Relaxed structures: P21/c Ca3WO6(10-1) on Ia-3 La2O3(110)

2 cells of Ca3WO6(10-1) on 1 of La2O3(110), with [1-11] along [1-1-1]; the film is strained by +0.6% and −2.5% in the plane and +1.1% along its normal. The learned potential PET-MAD placed the film on the substrate, for up to three pairs of terminations. DFT then relaxed up to 6 Å on each side of the interface, with the rest of the substrate held and the rest of the film rigid, and the same atoms of each slab alone.

The strained slab of P21/c Ca3WO6(10-1) alone (42 Ca, 84 O and 14 W atoms), relaxed in r2SCAN+rVV10:
140
Lattice="9.8162 0 0 -3.2721 9.2548 0 0 0 33.6" pbc="T T F"
O 1.744 0.988 7.003
O 4.971 5.399 7.018
O 6.381 8.028 7.362
O 3.607 2.997 7.717
O 2.249 5.274 7.933
O 9.061 1.271 8.057
Ca 1.23 3.155 8.052
W 0.739 0.096 8.204
W 4.009 4.677 8.332
Ca 6.679 6.088 8.469
Ca 0.83 6.862 8.532
Ca 3.645 0.946 8.562
Ca 7.464 2.681 8.674
O -0.965 8.231 8.711
Ca 4.383 8.541 8.757
O 5.815 4.026 9.034
O -0.717 3.991 9.372
O 4.513 6.421 9.403
O 2.101 8.53 9.409
O 1.514 1.491 9.53
O 6.464 8.699 9.957
O 3.401 4.19 10.166
O 7.113 1.14 10.258
O 0.518 6.075 10.5
O 4.409 1.464 10.61
O 7.628 6.004 10.585
Ca -0.469 1.423 11.098
Ca 2.724 6.085 11.113
Ca -1.092 8.02 11.138
W 5.672 0.18 11.2
Ca 2.445 2.535 11.242
Ca 5.44 3.487 11.213
W -0.786 4.812 11.15
Ca 5.693 7.088 11.274
O 3.703 8.13 11.746
O 0.476 3.515 11.792
O 7.671 3.724 11.969
O 1.054 8.457 12.084
O 1.735 0.715 12.433
O 5.048 5.362 12.477
O 5.954 1.186 12.767
O -0.591 5.814 12.767
O 3.612 3.141 13.051
O 6.884 7.768 13.051
O 8.986 0.932 13.34
O 2.442 5.559 13.34
Ca 3.924 1.01 13.899
Ca 7.196 5.638 13.899
W 0.801 0.132 13.983
Ca 7.345 2.444 13.987
W 4.073 4.759 13.983
Ca 0.801 7.072 13.987
Ca 0.951 3.878 14.073
Ca 4.223 8.505 14.073
O 5.703 3.955 14.626
O -0.841 8.582 14.626
O 1.265 1.747 14.919
O 4.537 6.374 14.919
O -1.077 3.698 15.207
O 2.195 8.325 15.207
O 3.138 4.19 15.553
O 6.41 8.818 15.553
O 7.072 1.105 15.842
O 0.528 5.732 15.842
O 4.399 1.418 16.131
O 7.671 6.045 16.131
Ca 9.182 1.525 16.687
Ca 2.638 6.152 16.687
W 5.693 0.141 16.776
Ca 2.421 2.458 16.776
W -0.851 4.768 16.776
Ca 5.694 7.085 16.776
Ca 5.482 3.385 16.859
Ca -1.062 8.012 16.859
O 0.443 3.488 17.421
O 3.715 8.116 17.421
O 7.587 3.806 17.711
O 1.043 8.434 17.711
O 1.707 0.72 17.994
O 4.979 5.347 17.994
O 5.926 1.206 18.346
O -0.618 5.833 18.346
O 3.584 3.16 18.63
O 6.856 7.788 18.63
O 8.958 0.952 18.919
O 2.414 5.579 18.919
Ca 3.896 1.03 19.478
Ca 7.169 5.657 19.478
W 0.773 0.151 19.562
Ca 7.317 2.464 19.566
W 4.045 4.779 19.562
Ca 0.773 7.091 19.566
Ca 0.923 3.898 19.652
Ca 4.195 8.525 19.652
O 5.676 3.975 20.205
O -0.869 8.602 20.205
O 1.237 1.766 20.498
O 4.509 6.394 20.498
O -1.105 3.718 20.786
O 2.168 8.345 20.786
O 3.09 4.196 21.09
O 6.362 8.823 21.09
O 7.051 1.137 21.512
O 0.507 5.765 21.512
O 4.408 1.407 21.777
O 7.681 6.035 21.777
Ca 2.422 2.421 22.255
Ca 5.694 7.048 22.255
W 5.701 0.108 22.365
Ca 9.252 1.438 22.396
W -0.843 4.735 22.365
Ca 2.708 6.065 22.396
Ca 5.402 3.464 22.46
Ca -1.143 8.091 22.46
O 0.478 3.474 22.929
O 3.75 8.102 22.929
O 7.576 3.71 23.257
O 1.032 8.338 23.257
O 1.665 0.775 23.528
O 4.937 5.403 23.528
O 5.874 0.999 24.117
O 3.49 3.243 24.08
O -0.671 5.627 24.117
O 6.762 7.871 24.08
O 8.976 1.056 24.636
O 2.432 5.683 24.636
Ca 3.647 1.143 24.839
Ca 6.919 5.771 24.839
Ca 7.279 2.402 25.021
Ca 1.319 3.641 25.031
Ca 0.735 7.03 25.021
Ca 4.591 8.269 25.031
W 0.83 0.127 25.34
W 4.102 4.755 25.34
O 5.748 3.874 25.641
O -0.796 8.501 25.641
O 1.49 1.672 26.034
O 4.762 6.299 26.034
O 3.061 4.054 26.59
O 6.333 8.682 26.59
